Relaxed surfaces of Pb2Os2O7 (Fd-3m)

Miller indices refer to the conventional cell with roughly a = 10.4 Å. A slab's termination, or an adsorbate's site, needn't be the most stable one. Unless it was free, the lattice is the bulk crystal's, which may come from another functional.

A (211) slab (84 O, 24 Os and 24 Pb atoms), relaxed in r2SCAN:
132
Lattice="7.3928 0 0 0 18.1064 0 0 0 27.2272" pbc="T T F"
O 0.095 9.799 6.85
O 2.747 11.782 7.136
Pb 6.552 17.504 7.234
O 0.524 3.457 7.252
Pb 1.801 7.488 7.36
O 5.753 1.615 7.619
O 5.269 15.65 7.6
Os 6.099 9.179 7.709
O 2.254 15.411 7.661
O 6.812 7.44 7.827
O 5.171 10.787 7.832
Pb 0.31 12.285 7.999
Pb 2.865 3.555 8.092
O 3.103 5.737 8.159
Os 7.09 2.531 8.511
Os 3.824 11.991 8.483
O 0.5 0.883 8.768
O 5.166 13.222 8.888
O 0.099 14.568 8.936
O 4.804 8.512 9.006
Pb 5.061 6.132 9.199
O 2.103 8.667 9.199
O 2.371 13.177 9.279
Os 1.957 15.119 9.314
Os 5.635 15.084 9.312
O 6.147 17.048 9.525
O 5.922 3.458 9.581
O 1.29 3.34 9.671
O 0.23 11.208 9.925
O 3.783 15.551 9.922
O 1.545 16.901 9.873
O 3.502 10.931 9.992
Pb 3.802 0.061 10.138
Os 3.57 8.975 10.435
Pb 0.104 9.051 10.354
Os 0.145 18.058 10.524
O 3.664 2.661 10.941
O 3.704 7.139 10.954
O 6 1.145 11.105
O 6.07 14.733 11.205
O 1.392 1.138 11.347
O 1.506 14.646 11.291
Os 1.837 3.008 11.537
Os 5.509 3.029 11.493
Pb 1.802 12.118 11.472
Pb 5.59 11.964 11.624
O 5.018 4.889 11.75
O 5.088 9.509 11.679
O 2.2 4.935 11.792
O 2.215 9.387 11.773
O 7.36 3.436 12.049
O 7.35 17.014 12.144
O 3.768 17.489 12.186
Pb 0.116 6.01 12.345
Os 3.687 6.019 12.541
Os 0.004 15.074 12.543
Pb 3.68 15.127 12.483
O 3.778 12.68 12.771
O 7.349 8.698 13.103
O 7.38 13.176 13.052
O 5.027 7.186 13.303
O 5.165 2.575 13.37
O 2.324 2.65 13.368
O 2.208 7.108 13.39
Pb 5.568 0.039 13.528
Os 5.491 9.028 13.568
Os 1.794 9.074 13.646
Pb 1.872 18.064 13.685
O 5.904 10.994 13.823
O 1.469 15.527 13.844
O 6.02 15.452 13.845
O 1.33 10.916 13.911
O 3.653 9.404 14.111
O 3.683 4.926 14.162
O 0.081 5.423 14.444
Os 3.701 3.029 14.67
Pb 7.376 2.976 14.731
Os 7.384 12.084 14.672
Pb 3.813 12.093 14.869
O 0.071 0.614 15.028
O 3.654 1.088 15.069
O 3.664 14.666 15.165
O 5.911 8.716 15.441
O 5.896 13.167 15.421
O 1.391 8.593 15.535
O 1.321 13.213 15.464
Pb 1.893 6.138 15.589
Pb 5.499 5.985 15.741
Os 1.813 15.074 15.721
Os 5.534 15.094 15.677
O 5.202 3.457 15.923
O 5.088 16.964 15.867
O 2.373 3.37 16.008
O 2.304 16.957 16.108
O 0.008 10.964 16.259
O 7.361 15.442 16.272
Os 3.842 0.045 16.689
Os 7.267 9.127 16.779
Pb 3.801 9.053 16.86
Pb 0.106 18.041 17.076
O 7.198 7.171 17.222
O 5.242 1.202 17.339
O 0.086 2.551 17.292
O 3.927 6.896 17.29
O 4.987 14.763 17.543
O 2.225 14.646 17.633
O 2.452 1.056 17.689
Os 1.939 3.018 17.902
Os 5.654 2.984 17.899
O 6.068 4.925 17.935
O 5.8 9.436 18.016
Pb 1.363 11.971 18.015
O 1.106 9.592 18.21
O 3.796 3.536 18.276
O 1.471 4.881 18.325
O 4.197 17.221 18.446
Os 0.128 6.111 18.731
Os 3.394 15.573 18.702
O 6.797 12.366 19.056
Pb 6.561 14.549 19.123
Pb 4.007 5.817 19.215
O 1.475 7.315 19.381
O 3.118 10.661 19.382
Os 2.401 8.923 19.505
O 1.572 2.454 19.614
O 5.946 2.69 19.553
O 2.056 16.489 19.594
Pb 5.497 10.614 19.854
Pb 2.856 0.599 19.979
O 4.221 14.649 19.963
O 6.443 6.321 20.077
O 3.788 8.306 20.37

A (211) slab (84 O, 24 Os and 24 Pb atoms, net moment 2.5 μB), relaxed in r2SCAN with the first 52 atoms held:
132
Lattice="7.3928 0 0 0 18.1064 0 0 0 26.714" pbc="T T F"
O 0 0.753 10.97
Os 3.692 3.016 10.97
Pb 7.366 3.016 10.97
O 0 5.28 10.97
Os 0.005 12.069 10.97
Pb 3.723 12.069 10.97
O 3.696 1.112 11.477
O 3.696 14.692 11.477
O 1.465 8.61 11.815
O 6.022 8.686 11.761
O 5.928 13.136 11.815
O 1.371 13.213 11.761
Pb 1.848 6.056 12.021
Os 1.848 15.083 12.039
Os 5.545 15.091 12.034
Pb 5.545 6.012 12.052
O 2.325 3.381 12.312
O 5.162 3.458 12.258
O 2.231 17.037 12.258
O 5.068 16.961 12.312
O 0 10.956 12.596
O 0 15.482 12.596
O 3.696 6.788 13.103
Pb 3.67 9.051 13.103
Os 7.388 9.051 13.103
O 3.696 11.314 13.103
Pb 0.027 18.104 13.103
Os 3.701 18.104 13.103
O 0 2.62 13.611
O 0 7.146 13.611
O 2.231 1.065 13.949
O 5.068 1.141 13.895
O 5.162 14.644 13.949
O 2.325 14.721 13.895
Os 1.848 3.019 14.167
Os 5.545 3.011 14.173
Pb 1.848 12.046 14.186
Pb 5.545 12.09 14.155
O 1.371 4.889 14.445
O 5.928 4.966 14.391
O 6.022 9.416 14.445
O 1.465 9.492 14.391
O 3.696 3.41 14.729
O 3.696 16.99 14.729
Os 0.005 6.033 15.237
Pb 3.723 6.033 15.237
O 0 12.822 15.237
Os 3.692 15.086 15.237
Pb 7.366 15.086 15.237
O 0 17.349 15.237
O 3.696 8.655 15.744
O 3.696 13.181 15.744
O 1.33 2.281 6.732
O 6.028 2.333 6.682
O 3.675 7.015 7.309
O 3.68 3.128 7.59
Pb 5.643 11.665 7.74
O 6.082 14.616 7.678
Pb 1.723 11.844 7.765
O 1.458 14.452 7.76
Os 1.866 3.272 8.005
Os 5.5 3.305 7.983
O 2.064 5.101 8.034
O 5.297 5.126 8.044
O 2.28 9.459 8.203
O 5.142 9.473 8.174
O 3.709 12.343 8.349
O 0.221 16.766 8.375
O 7.384 3.608 8.596
Os 3.68 6.174 8.782
Pb 7.386 6.236 8.838
Os 0.059 14.989 8.759
Pb 3.854 14.99 8.866
O 3.999 17.168 9.006
Pb 5.932 0.087 9.131
O 0.027 13.05 9.327
O 0.01 8.672 9.505
O 2.145 2.579 9.714
O 5.226 2.654 9.724
O 2.254 7.142 9.699
O 5.111 7.162 9.689
Os 1.855 9.082 9.89
Os 5.522 9.066 9.909
Pb 2.036 17.893 9.918
O 1.408 10.998 10.126
O 5.923 11.042 10.112
O 6.067 15.362 10.186
O 1.495 15.462 10.181
O 3.682 4.873 10.26
O 3.673 9.493 10.556
O 5.913 7.1 15.922
O 1.433 2.539 16.028
O 6.038 2.606 16.021
O 1.352 7.199 15.98
Pb 1.916 0.127 16.215
Pb 5.493 0.092 16.276
Os 1.846 9.042 16.273
Os 5.535 9.023 16.321
O 5.179 11.027 16.295
O 2.216 10.973 16.439
O 2.206 15.54 16.458
O 5.154 15.588 16.515
O 7.357 4.945 16.795
O 0.015 9.416 16.874
Os 3.704 11.96 17.344
Os 0.03 3.152 17.398
Pb 0.012 11.938 17.371
Pb 3.745 3.091 17.791
O 7.368 14.587 17.882
O 2.24 13.124 18.016
O 0.113 1.351 18.149
O 5.086 8.113 18.074
O 2.508 8.838 18.078
O 5.12 13.091 18.059
Os 1.873 14.95 18.224
O 3.815 0.794 18.311
Os 5.458 14.906 18.281
O 1.444 3.631 18.496
Pb 1.951 6.06 18.464
O 6.048 3.546 18.598
Os 4.52 9.791 18.638
Os 7.305 17.78 18.733
O 3.654 15.37 18.883
O 1.415 16.71 19.037
O 3.82 5.092 19.15
O 3.316 11.104 19.108
O 5.903 16.63 19.141
Pb 5.83 5.773 19.185
O 5.943 10.257 19.521
Pb 1.148 9.217 19.915
Pb 3.655 17.604 19.947
O 0.98 7.149 20.092

A (210) slab (84 O, 24 Os and 24 Pb atoms, net moment 3.8 μB), relaxed in r2SCAN with the first 55 atoms held:
132
Lattice="10.455 0 0 5.2275 11.6856 0 0 0 28.7353" pbc="T T F"
O 1.307 2.307 11.562
O 9.148 1.509 11.768
O 11.762 10.233 11.849
Pb 2.633 0.007 11.851
Pb 5.209 5.833 11.885
Os 10.458 5.843 11.865
Os 13.065 11.682 11.871
O 9.148 9.375 12.175
O 3.379 4.088 12.453
O 6.534 4.088 12.453
O 9.69 4.088 12.453
O 14.376 10.487 12.731
Pb 5.209 2.344 13.02
Os 10.458 2.334 13.04
Os 7.838 8.179 13.034
O 9.148 6.667 13.137
Pb 13.088 8.169 13.054
O 6.534 9.629 13.056
O 11.762 5.869 13.344
O 0.632 0.582 13.622
O 3.921 0.582 13.622
O 7.209 0.582 13.622
O 6.534 6.981 13.9
O 3.921 6.183 14.106
O 11.762 3.221 14.187
Os 2.61 4.67 14.209
Pb 7.86 4.68 14.189
Os 5.231 10.516 14.203
Pb 10.436 10.506 14.223
O 9.148 2.363 14.512
O 4.462 8.762 14.79
O 8.606 8.762 14.79
O 11.762 8.762 14.79
O 3.921 3.475 15.068
Pb 2.633 1.157 15.392
Os 7.838 1.167 15.372
O 6.534 2.617 15.394
Os 5.231 7.007 15.378
Pb 10.436 7.017 15.358
O 14.376 11.341 15.475
O 6.534 10.543 15.681
O 5.86 5.256 15.959
O 9.148 5.256 15.959
O 12.436 5.256 15.959
O 11.762 11.654 16.237
O 9.148 10.856 16.444
Os 5.231 3.504 16.541
O 6.534 7.894 16.525
Os 7.838 9.344 16.547
Pb 13.088 9.354 16.527
Pb 10.436 3.494 16.561
O 3.921 7.037 16.85
O 1.307 1.75 17.128
O 4.462 1.75 17.128
O 8.606 1.75 17.128
Pb 3.573 7.597 6.895
O 11.993 7.006 7.026
O 4.5 5.092 7.109
Pb 10.178 8.107 7.101
O 13.481 10.686 7.054
O 8.728 6.47 7.912
O 3.857 0.957 8.313
Pb 7.939 10.339 8.347
Pb 10.722 4.933 8.504
Os 5.194 4.513 8.576
Os 12.923 10.36 8.646
O 6.504 0.14 8.711
O 5.878 2.82 8.78
O 9.486 3.167 8.843
O 6.579 8.083 8.756
O 14.031 8.783 8.824
O 2.001 3.037 9.023
O 11.489 9.229 9.029
Pb 10.736 1.449 9.32
Os 5.154 1.077 9.519
Os 7.855 6.957 9.514
O 9.102 8.518 9.457
O 6.532 5.448 9.612
O 6.532 10.751 9.894
O 3.988 4.782 9.986
O 13.86 10.989 10.145
O 9.596 11.019 10.188
O 9.224 5.775 10.386
Pb 5.236 9.104 10.473
Pb 7.969 3.381 10.56
Os 2.606 3.521 10.708
Os 10.416 9.318 10.731
O 3.962 2.073 10.779
O 11.749 4.942 10.759
O 6.479 1.156 11.093
O 7.263 7.519 11.317
O 11.009 7.592 11.328
O 9.175 8.221 17.366
O 11.762 7.269 17.562
Pb 15.563 11.673 17.645
O 3.857 4.278 17.739
Os 2.624 5.828 17.654
Os 10.474 11.663 17.729
O 6.587 3.59 17.891
Pb 7.803 5.772 17.85
O 7.106 10.005 18.245
O 11.202 9.911 18.272
O 6.456 0.957 18.744
O 11.804 4.717 18.666
Pb 2.795 2.459 18.806
O 9.081 3.809 18.846
Os 10.516 8.146 18.774
Os 7.648 2.38 18.905
O 9.168 11.563 19.105
Pb 5.456 8.105 19.18
O 3.482 6.475 19.34
O 14.445 9.784 19.292
O 9.666 6.444 19.376
Os 7.908 10.384 19.937
O 8.807 1.146 19.96
O 9.251 8.97 19.974
Os 10.329 4.712 20.114
O 11.843 8.002 20.144
O 1.529 0.175 20.423
Os 10.534 1.257 20.44
O 6.913 2.984 20.472
O 6.713 6.33 20.477
Pb 12.812 10.049 20.604
O 11.001 2.965 20.727
O 6.924 9.194 20.943
Os 13.122 6.51 20.994
O 11.57 5.663 21.328
O 9.069 4.848 21.401
Pb 8.406 7.309 21.491
O 3.76 5.212 21.57
Pb 6.241 4.645 21.756
O 13.673 7.928 21.874

A (110) slab (56 O, 16 Os and 16 Pb atoms, net moment 0.7 μB), relaxed in r2SCAN with the first 30 atoms held:
88
Lattice="7.3928 0 0 0 10.4512 0 0 0 27.8612" pbc="T T F"
O 1.371 1.306 12.304
O 2.325 3.919 12.304
O 5.928 1.306 12.398
O 5.162 3.919 12.398
Os 0.005 0 12.781
Pb 3.723 0 12.781
Os 3.692 5.226 12.781
Pb 7.366 5.226 12.781
O 5.162 6.532 13.164
O 5.928 9.145 13.164
O 2.325 6.532 13.258
O 1.371 9.145 13.258
O 0 0.685 14.63
O 3.696 1.306 14.63
Pb 5.545 2.613 14.603
O 0 3.919 14.63
O 3.696 4.541 14.63
O 0 7.154 14.63
Os 1.848 7.838 14.625
Os 5.545 7.838 14.634
O 3.696 8.523 14.63
Pb 1.848 2.613 14.656
O 5.068 6.532 16.001
O 6.022 9.145 16.001
O 2.231 6.532 16.095
O 1.465 9.145 16.095
Pb 3.67 0 16.478
Os 7.388 0 16.478
Pb 0.027 5.226 16.478
Os 3.701 5.226 16.478
Pb 5.545 2.613 6.248
Pb 1.848 2.613 6.422
O 3.789 1.385 7.007
O 7.3 3.841 7.007
O 0.058 1.199 7.311
O 3.639 4.027 7.311
O 7.391 7.4 7.982
Os 1.848 7.838 7.998
Os 5.545 7.838 8.05
O 3.699 8.277 7.982
O 2.226 6.057 8.278
O 5.065 6.053 8.257
O 1.47 9.62 8.278
O 6.024 9.624 8.257
Pb 3.706 0.341 8.874
Os 7.382 0.305 8.938
Os 3.708 4.92 8.938
Pb 7.384 4.885 8.874
O 1.52 1.339 9.567
O 2.176 3.886 9.567
O 6.016 1.366 9.654
O 5.074 3.86 9.654
O 3.743 5.936 10.89
O 7.173 6.642 10.909
O 3.917 9.035 10.909
O 7.347 9.741 10.89
O 3.696 1.947 10.992
Os 1.848 2.613 10.974
Os 5.545 2.613 10.984
O 0 3.279 10.992
Pb 1.848 7.838 10.998
Pb 5.545 7.838 10.977
O 1.463 1.304 16.798
O 2.233 3.922 16.798
O 6.06 1.325 16.937
O 5.03 3.901 16.937
O 3.699 1.87 18.293
Os 1.848 2.613 18.264
Os 5.545 2.613 18.276
O 7.39 3.356 18.293
O 3.703 5.971 18.322
Pb 1.848 7.838 18.267
O 7.386 9.706 18.322
Pb 5.545 7.838 18.739
O 0.118 6.402 18.957
O 3.578 9.274 18.957
O 1.35 1.317 19.503
O 2.346 3.908 19.503
O 6.007 1.367 19.733
O 5.082 3.859 19.733
Os 7.357 0.019 20.087
Os 3.732 5.206 20.087
Pb 3.72 0.361 20.41
Pb 7.369 4.864 20.41
O 5.109 6.309 20.525
O 5.98 9.368 20.525
O 2.565 5.634 21.288
O 1.131 10.043 21.288

A (111) slab (56 O, 16 Os and 16 Pb atoms, net moment 0.8 μB), relaxed in r2SCAN:
88
Lattice="7.3928 0 0 0 12.8016 0 0 0 26.4909" pbc="T T F"
Pb 1.726 0.818 7.089
Pb 6.018 7.509 7.327
Pb 3.954 10.874 7.332
O 4.316 8.787 7.603
O 0.189 1.968 7.794
O 3.693 2.198 8.19
O 5.308 5.096 8.262
O 1.63 11.609 8.309
Os 3.901 3.978 8.392
O 7.347 8.928 8.445
O 5.912 11.457 8.444
O 2.356 4.907 8.505
O 2.214 0.863 9.833
O 5.873 7.189 9.775
O 3.692 11.125 9.759
Pb 7.39 2.085 9.934
O 5.04 0.756 10.019
O 7.346 4.764 10.034
O 1.288 7.14 10.043
Pb 3.636 8.45 10.007
Os 7.386 8.528 10.22
Os 1.835 11.731 10.155
Os 5.548 11.745 10.178
Os 3.695 2.13 10.272
Os 5.507 5.265 10.326
Os 1.761 5.315 10.373
O 5.922 9.836 10.643
O 1.35 9.867 10.556
O 7.388 12.304 10.555
O 3.634 5.868 10.713
O 2.184 3.405 10.774
O 5.126 3.388 10.872
O 2.314 11.957 12.062
O 3.575 1.65 12.157
O 5.936 5.615 12.174
O 7.32 8.022 12.167
O 5.11 11.913 12.165
O 1.422 5.496 12.314
O 3.685 8.504 12.271
O 0.169 2.252 12.56
Pb 1.825 3.214 13.202
Pb 5.511 9.62 13.18
Os 3.636 12.746 13.198
Pb 7.356 12.738 13.232
Pb 5.538 3.191 13.287
Pb 3.65 6.442 13.277
Os 7.344 6.447 13.294
Pb 1.818 9.57 13.31
O 3.503 4.118 13.868
O 5.122 0.854 14.186
O 0.016 10.681 14.234
O 2.231 0.801 14.297
O 7.356 4.74 14.328
O 1.441 7.277 14.312
O 3.61 11.174 14.324
O 6.031 7.244 14.431
O 1.382 2.974 15.533
O 7.336 0.517 15.774
O 5.861 3.001 15.784
O 3.704 6.891 15.933
O 2.243 9.354 15.858
O 5.059 9.329 15.954
Os 5.46 1.078 16.114
Os 1.814 1.112 16.173
Os 7.39 4.266 16.218
Os 1.865 7.448 16.311
Os 5.546 7.464 16.33
Os 3.694 10.664 16.28
O 3.647 1.613 16.454
O 1.345 5.624 16.489
Pb 7.327 10.738 16.495
O 4.997 12.051 16.456
Pb 3.703 4.315 16.577
O 5.911 5.529 16.585
O 0.01 8.069 16.725
O 2.183 11.996 16.718
O 6.115 1.471 17.97
Os 0.245 2.427 18.082
O 2.227 7.715 18.055
O 3.669 10.271 18.058
O 1.641 1.294 18.237
O 5.359 7.546 18.185
O 7.327 4.2 18.291
O 3.873 4.451 18.715
O 0.631 10.386 18.882
Pb 0.279 8.294 19.159
Pb 2.323 11.673 19.173
Pb 5.398 5.586 19.462
